Relaxed crystal structures

SnMoO2 (C2/m), relaxed in r2SCAN:
{"group": "C2/m", "cell": {"a": 5.202, "b": 3.289, "c": 7.011, "beta": 102.41}, "sites": [["Sn", "2a", 0, 0, 0], ["Mo", "2d", 0, 0.5, 0.5], ["O", "4i", 0.1036, 0, 0.338]]}

Sr2CoMoO6 (I4/m), relaxed in r2SCAN:
{"group": "I4/m", "cell": {"a": 5.54, "c": 7.972}, "sites": [["Sr", "4d", 0, 0.5, 0.25], ["Co", "2a", 0, 0, 0], ["Mo", "2b", 0, 0, 0.5], ["O", "4e", 0, 0, 0.2589], ["O", "8h", 0.2936, 0.2222, 0]]}

Ba4NiFeMo2O12 (P4/mmm), relaxed in r2SCAN:
{"group": "P4/mmm", "cell": {"a": 5.702, "c": 8.055}, "sites": [["Ba", "4i", 0, 0.5, 0.2514], ["Fe", "1a", 0, 0, 0], ["Ni", "1d", 0.5, 0.5, 0.5], ["Mo", "1b", 0, 0, 0.5], ["Mo", "1c", 0.5, 0.5, 0], ["O", "2g", 0, 0, 0.2579], ["O", "2h", 0.5, 0.5, 0.2395], ["O", "4j", 0.2576, 0.2576, 0], ["O", "4k", 0.2394, 0.2394, 0.5]]}

LiZnFeMo3O8 (R3m), relaxed in r2SCAN:
{"group": "R3m", "cell": {"a": 5.791, "c": 31.197}, "sites": [["Li", "3a", 0, 0, 0], ["Li", "3a", 0, 0, 0.4986], ["Fe", "3a", 0, 0, 0.3058], ["Fe", "3a", 0, 0, 0.8167], ["Zn", "3a", 0, 0, 0.6903], ["Zn", "3a", 0, 0, 0.1793], ["Mo", "9b", 0.1865, 0.8135, 0.0818], ["Mo", "9b", 0.8132, 0.1868, 0.9149], ["O", "9b", 0.8437, 0.1563, 0.0472], ["O", "9b", 0.1571, 0.8429, 0.95], ["O", "9b", 0.4935, 0.5065, 0.1237], ["O", "9b", 0.5086, 0.4914, 0.8728], ["O", "3a", 0, 0, 0.1165], ["O", "3a", 0, 0, 0.8806], ["O", "3a", 0, 0, 0.3685], ["O", "3a", 0, 0, 0.6283]]}

Sr6Ni2MnMo3O18 (P-1), relaxed in r2SCAN:
{"group": "P-1", "cell": {"a": 5.543, "b": 5.587, "c": 13.665, "alpha": 90.62, "beta": 90.19, "gamma": 119.61}, "sites": [["Sr", "2i", 0.0049, 0.0047, 0.7454], ["Sr", "2i", 0.3282, 0.661, 0.0861], ["Sr", "2i", 0.3342, 0.6677, 0.5827], ["Ni", "2i", 0.3312, 0.6633, 0.3336], ["Mn", "1a", 0, 0, 0], ["Mo", "1b", 0, 0, 0.5], ["Mo", "2i", 0.3392, 0.6731, 0.8313], ["O", "2i", 0.0095, 0.4744, 0.2358], ["O", "2i", 0.1157, 0.8102, 0.4108], ["O", "2i", 0.157, 0.315, 0.4166], ["O", "2i", 0.1892, 0.3657, 0.9183], ["O", "2i", 0.2412, 0.8659, 0.9258], ["O", "2i", 0.3018, 0.1866, 0.1066], ["O", "2i", 0.3466, 0.1453, 0.5687], ["O", "2i", 0.4485, 0.4788, 0.7408], ["O", "2i", 0.4921, 0.9893, 0.749]]}

Ba2Sr2NiFeMo2O12 (Pmmm), relaxed in r2SCAN:
{"group": "Pmmm", "cell": {"a": 5.648, "b": 5.636, "c": 7.952}, "sites": [["Sr", "2r", 0, 0.5, 0.2518], ["Ba", "2s", 0.5, 0, 0.2516], ["Fe", "1a", 0, 0, 0], ["Ni", "1h", 0.5, 0.5, 0.5], ["Mo", "1c", 0, 0, 0.5], ["Mo", "1f", 0.5, 0.5, 0], ["O", "2q", 0, 0, 0.2561], ["O", "2t", 0.5, 0.5, 0.2413], ["O", "4y", 0.2526, 0.2598, 0], ["O", "4z", 0.2369, 0.2453, 0.5]]}

Ba2Sr2NiFeMo2O12 (Pmmm), relaxed in r2SCAN+U:
{"group": "Pmmm", "cell": {"a": 5.64, "b": 5.672, "c": 8.029}, "sites": [["Sr", "2r", 0, 0.5, 0.2545], ["Ba", "2s", 0.5, 0, 0.2516], ["Fe", "1a", 0, 0, 0], ["Ni", "1h", 0.5, 0.5, 0.5], ["Mo", "1c", 0, 0, 0.5], ["Mo", "1f", 0.5, 0.5, 0], ["O", "2q", 0, 0, 0.2621], ["O", "2t", 0.5, 0.5, 0.2401], ["O", "4y", 0.2564, 0.2647, 0], ["O", "4z", 0.237, 0.2442, 0.5]]}

Ba2Sr2NiFeMo2O12 (R-3m), relaxed in r2SCAN:
{"group": "R-3m", "cell": {"a": 5.639, "c": 27.527}, "sites": [["Ba", "6c", 0, 0, 0.1242], ["Sr", "6c", 0, 0, 0.374], ["Ni", "3a", 0, 0, 0], ["Fe", "3b", 0, 0, 0.5], ["Mo", "6c", 0, 0, 0.252], ["O", "18h", 0.1601, 0.8399, 0.7081], ["O", "18h", 0.163, 0.837, 0.2108]]}

Ba7LaCo3FeMo4O24 (R3m), relaxed in r2SCAN:
{"group": "R3m", "cell": {"a": 11.391, "c": 13.923}, "sites": [["Fe", "3a", 0, 0, 0.0013], ["Co", "9b", 0.1666, 0.8334, 0.3331], ["Mo", "3a", 0, 0, 0.4997], ["Mo", "9b", 0.8341, 0.1659, 0.1667], ["La", "3a", 0, 0, 0.2561], ["Ba", "3a", 0, 0, 0.7499], ["Ba", "9b", 0.8337, 0.1663, 0.4172], ["Ba", "9b", 0.1662, 0.8338, 0.5824], ["O", "9b", 0.9168, 0.0832, 0.0886], ["O", "9b", 0.0866, 0.9134, 0.9149], ["O", "9b", 0.0776, 0.9224, 0.4135], ["O", "9b", 0.9202, 0.0798, 0.577], ["O", "18c", 0.7594, 0.0053, 0.2474], ["O", "18c", 0.5814, 0.6593, 0.4202]]}

SrLaFeMoO6 (P21/c), relaxed in r2SCAN:
{"group": "P2_1/c", "cell": {"a": 11.248, "b": 5.631, "c": 9.689, "beta": 125.74}, "sites": [["Fe", "2a", 0, 0, 0], ["Fe", "2b", 0.5, 0, 0], ["Mo", "4e", 0.2481, 0.0026, 0.4958], ["La", "4e", 0.369, 0.03, 0.2497], ["Sr", "4e", 0.876, 0.0257, 0.2527], ["O", "4e", 0.8993, 0.4931, 0.2467], ["O", "4e", 0.1323, 0.2738, 0.0355], ["O", "4e", 0.1641, 0.7761, 0.0358], ["O", "4e", 0.4108, 0.484, 0.2455], ["O", "4e", 0.6212, 0.2912, 0.034], ["O", "4e", 0.6567, 0.7803, 0.0334]]}

Ca4NiFeMo2O12 (P-1), relaxed in r2SCAN+U:
{"group": "P-1", "cell": {"a": 5.396, "b": 5.58, "c": 7.665, "alpha": 89.87, "beta": 90.62, "gamma": 89.76}, "sites": [["Fe", "1d", 0.5, 0, 0], ["Ni", "1g", 0, 0.5, 0.5], ["Mo", "1c", 0, 0.5, 0], ["Mo", "1f", 0.5, 0, 0.5], ["Ca", "2i", 0.9839, 0.0586, 0.254], ["Ca", "2i", 0.512, 0.5565, 0.2484], ["O", "2i", 0.0921, 0.4716, 0.2421], ["O", "2i", 0.4055, 0.9737, 0.2594], ["O", "2i", 0.7113, 0.3127, 0.0454], ["O", "2i", 0.7858, 0.8056, 0.4548], ["O", "2i", 0.8152, 0.7868, 0.0497], ["O", "2i", 0.6905, 0.2828, 0.45]]}

Sr2Ca2NiFeMo2O12 (P21/c), relaxed in r2SCAN:
{"group": "P2_1/c", "cell": {"a": 10.974, "b": 5.545, "c": 9.519, "beta": 125.31}, "sites": [["Fe", "2a", 0, 0, 0], ["Ni", "2b", 0.5, 0, 0], ["Mo", "4e", 0.2574, 0.0035, 0.5012], ["Ca", "4e", 0.3732, 0.0424, 0.2527], ["Sr", "4e", 0.8719, 0.0285, 0.2505], ["O", "4e", 0.8993, 0.4967, 0.2446], ["O", "4e", 0.1312, 0.282, 0.0293], ["O", "4e", 0.1688, 0.773, 0.0365], ["O", "4e", 0.4109, 0.4758, 0.2427], ["O", "4e", 0.6249, 0.2995, 0.038], ["O", "4e", 0.6591, 0.7789, 0.0343]]}

Ba2Sr4NiCoFeMo3O18 (P3), relaxed in r2SCAN:
{"group": "P3", "cell": {"a": 5.624, "c": 13.691}, "sites": [["Fe", "1a", 0, 0, 0.0012], ["Co", "1c", "2/3", "1/3", 0.3361], ["Ni", "1b", "1/3", "2/3", 0.6646], ["Mo", "1b", "1/3", "2/3", 0.1727], ["Mo", "1a", 0, 0, 0.5009], ["Mo", "1c", "2/3", "1/3", 0.8282], ["Ba", "1c", "2/3", "1/3", 0.0855], ["Ba", "1b", "1/3", "2/3", 0.9153], ["Sr", "1a", 0, 0, 0.2537], ["Sr", "1a", 0, 0, 0.7465], ["Sr", "1b", "1/3", "2/3", 0.4205], ["Sr", "1c", "2/3", "1/3", 0.582], ["O", "3d", 0.161, 0.34, 0.0891], ["O", "3d", 0.4673, 0.4806, 0.2524], ["O", "3d", 0.3206, 0.1261, 0.4209], ["O", "3d", 0.6785, 0.8721, 0.5813], ["O", "3d", 0.5307, 0.5176, 0.7486], ["O", "3d", 0.8388, 0.6591, 0.9113]]}
